Relaxed structures from a DFT study of interstitial Fe in SiGe (F-43m); an ordered alloy

They can include metastable forms, forms that only their symmetry keeps from distorting, and reference structures, such as a clean host or a free molecule. Many lattices were held, and may come from another functional. Learned potentials proposed many of the starting structures, and made any amorphous part.

A supercell with the defect (1 Fe, 108 Ge and 108 Si atoms, net moment 2 μB), relaxed in HSE06:
217
Lattice="-0.0001 0 -16.6403 16.6402 0 0.0001 0 -16.6402 0" pbc="T T T"
Ge 8.316 -13.871 -16.636
Ge 13.872 -13.873 -16.634
Ge 11.094 -11.094 -16.608
Ge 8.313 -8.313 -16.634
Ge 13.871 -8.316 -16.636
Si 1.385 -15.253 -15.254
Si 6.93 -15.256 -15.251
Si 12.475 -15.255 -15.253
Si 4.158 -12.481 -15.253
Si 9.699 -12.487 -15.252
Si 15.255 -12.475 -15.253
Si 1.388 -9.706 -15.253
Si 6.932 -9.711 -15.252
Si 12.487 -9.699 -15.253
Si 4.161 -6.933 -15.254
Si 9.711 -6.932 -15.252
Si 15.256 -6.931 -15.251
Si 1.387 -4.159 -15.253
Si 6.933 -4.161 -15.254
Si 12.481 -4.158 -15.253
Si 4.159 -1.387 -15.253
Si 9.706 -1.388 -15.253
Si 15.253 -1.386 -15.254
Ge 0 -13.866 -13.868
Ge 5.545 -13.867 -13.865
Ge 11.091 -13.867 -13.865
Ge 2.773 -11.093 -13.866
Ge 8.319 -11.095 -13.865
Ge 13.867 -11.091 -13.865
Ge 0.002 -8.32 -13.865
Ge 5.546 -8.321 -13.867
Ge 11.095 -8.319 -13.865
Ge 2.774 -5.546 -13.867
Ge 8.321 -5.547 -13.867
Ge 13.867 -5.545 -13.865
Ge 0 -2.772 -13.867
Ge 5.546 -2.774 -13.867
Ge 11.093 -2.773 -13.866
Ge 2.772 0 -13.867
Ge 8.32 -0.001 -13.865
Ge 13.865 0 -13.867
Si 4.159 -15.254 -12.48
Si 9.706 -15.254 -12.478
Si 15.253 -15.253 -12.481
Si 1.387 -12.48 -12.48
Si 6.932 -12.48 -12.478
Si 12.479 -12.479 -12.482
Si 4.16 -9.707 -12.48
Si 9.707 -9.707 -12.481
Si 15.254 -9.706 -12.479
Si 1.387 -6.933 -12.48
Si 6.933 -6.934 -12.481
Si 12.48 -6.932 -12.479
Si 4.16 -4.16 -12.48
Si 9.707 -4.16 -12.48
Si 15.254 -4.159 -12.48
Si 1.386 -1.386 -12.481
Si 6.933 -1.387 -12.48
Si 12.48 -1.387 -12.48
Ge 2.773 -13.867 -11.094
Ge 8.32 -13.867 -11.091
Ge 13.867 -13.867 -11.095
Ge 0.001 -11.093 -11.094
Ge 5.545 -11.093 -11.093
Ge 11.093 -11.093 -11.094
Ge 2.773 -8.32 -11.094
Ge 8.32 -8.32 -11.096
Ge 13.867 -8.319 -11.091
Ge 0 -5.546 -11.093
Ge 5.546 -5.547 -11.094
Ge 11.093 -5.545 -11.094
Ge 2.773 -2.773 -11.094
Ge 8.32 -2.773 -11.094
Ge 13.867 -2.773 -11.094
Ge 0 0 -11.094
Ge 5.546 0 -11.093
Ge 11.093 -0.001 -11.094
Si 1.387 -15.254 -9.708
Si 6.933 -15.253 -9.706
Si 12.481 -15.254 -9.709
Si 4.159 -12.48 -9.707
Si 9.707 -12.479 -9.706
Si 15.254 -12.481 -9.709
Si 1.387 -9.707 -9.707
Si 6.933 -9.706 -9.709
Si 12.479 -9.707 -9.706
Si 4.159 -6.933 -9.707
Si 9.706 -6.933 -9.709
Si 15.253 -6.933 -9.706
Si 1.387 -4.16 -9.707
Si 6.933 -4.16 -9.707
Si 12.48 -4.159 -9.707
Si 4.16 -1.386 -9.707
Si 9.707 -1.387 -9.707
Si 15.254 -1.387 -9.708
Ge 0.002 -13.867 -8.322
Ge 5.546 -13.866 -8.321
Ge 11.096 -13.867 -8.322
Ge 2.773 -11.093 -8.322
Ge 8.32 -11.091 -8.322
Ge 13.868 -11.096 -8.323
Ge 0 -8.32 -8.32
Ge 5.545 -8.32 -8.322
Ge 11.091 -8.32 -8.322
Ge 2.773 -5.547 -8.32
Ge 8.32 -5.545 -8.322
Ge 13.866 -5.546 -8.321
Ge 0 -2.773 -8.32
Ge 5.546 -2.773 -8.32
Ge 11.093 -2.773 -8.321
Ge 2.774 0 -8.32
Ge 8.32 0 -8.32
Ge 13.866 -0.002 -8.322
Si 4.161 -15.253 -6.934
Si 9.711 -15.255 -6.935
Si 15.256 -15.256 -6.936
Si 1.389 -12.481 -6.935
Si 6.931 -12.476 -6.935
Si 12.488 -12.488 -6.936
Si 4.158 -9.706 -6.934
Si 9.7 -9.7 -6.934
Si 15.255 -9.711 -6.935
Si 1.386 -6.934 -6.933
Si 6.931 -6.931 -6.936
Si 12.476 -6.931 -6.936
Si 4.16 -4.16 -6.934
Si 9.706 -4.158 -6.934
Si 15.253 -4.16 -6.933
Si 1.387 -1.387 -6.934
Si 6.933 -1.386 -6.933
Si 12.481 -1.389 -6.935
Ge 8.313 -13.873 -5.554
Ge 13.871 -13.871 -5.551
Ge 11.095 -11.094 -5.578
Ge 8.317 -8.317 -5.55
Ge 13.874 -8.313 -5.554
Ge 2.776 -13.867 -5.547
Ge 0.002 -11.095 -5.548
Ge 5.545 -11.091 -5.547
Ge 2.771 -8.32 -5.547
Ge 0 -5.547 -5.546
Ge 5.545 -5.545 -5.546
Ge 11.091 -5.545 -5.547
Ge 2.773 -2.773 -5.547
Ge 8.32 -2.771 -5.547
Ge 13.867 -2.776 -5.547
Ge 0.002 -0.002 -5.547
Ge 5.547 0 -5.546
Ge 11.095 -0.002 -5.548
Si 1.389 -15.254 -4.161
Si 6.932 -15.255 -4.156
Si 12.487 -15.255 -4.168
Si 4.161 -12.48 -4.16
Si 9.7 -12.488 -4.168
Si 15.255 -12.487 -4.168
Si 1.386 -9.707 -4.16
Si 6.933 -9.7 -4.167
Si 12.489 -9.699 -4.168
Si 4.158 -6.933 -4.161
Si 9.7 -6.933 -4.167
Si 15.255 -6.932 -4.156
Si 1.387 -4.16 -4.16
Si 6.933 -4.158 -4.161
Si 12.479 -4.161 -4.159
Si 4.16 -1.387 -4.16
Si 9.707 -1.385 -4.16
Si 15.254 -1.389 -4.161
Ge 0.002 -13.867 -2.776
Ge 5.545 -13.868 -2.771
Ge 11.094 -13.899 -2.773
Ge 2.773 -11.093 -2.773
Ge 8.289 -11.095 -2.772
Fe 11.099 -11.099 -2.768
Ge 13.899 -11.094 -2.774
Ge 0.002 -8.319 -2.772
Ge 5.545 -8.32 -2.776
Ge 11.095 -8.289 -2.773
Ge 2.773 -5.545 -2.774
Ge 8.32 -5.545 -2.775
Ge 13.868 -5.545 -2.771
Ge 0.001 -2.773 -2.773
Ge 5.545 -2.773 -2.774
Ge 11.093 -2.773 -2.773
Ge 2.773 -0.001 -2.773
Ge 8.319 -0.002 -2.771
Ge 13.867 -0.002 -2.776
Si 4.158 -15.254 -1.386
Si 9.699 -15.255 -1.38
Si 15.255 -15.255 -1.392
Si 1.386 -12.48 -1.388
Si 6.932 -12.488 -1.379
Si 12.488 -12.489 -1.379
Si 4.161 -9.707 -1.387
Si 9.699 -9.7 -1.379
Si 15.255 -9.699 -1.38
Si 1.389 -6.932 -1.386
Si 6.932 -6.931 -1.391
Si 12.488 -6.932 -1.379
Si 4.159 -4.16 -1.387
Si 9.707 -4.161 -1.387
Si 15.254 -4.158 -1.386
Si 1.386 -1.387 -1.387
Si 6.932 -1.389 -1.386
Si 12.479 -1.385 -1.387
Ge 2.772 -13.867 0
Ge 0.002 -11.091 0
Ge 5.545 -11.096 0.001
Ge 2.775 -8.32 0
Ge 0.002 -5.545 0
Ge 5.546 -5.546 -0.001
Ge 11.096 -5.545 0
Ge 2.773 -2.773 0
Ge 8.32 -2.775 0
Ge 13.867 -2.772 0
Ge -0.001 0 -0.001
Ge 5.545 -0.002 0
Ge 11.091 -0.002 0
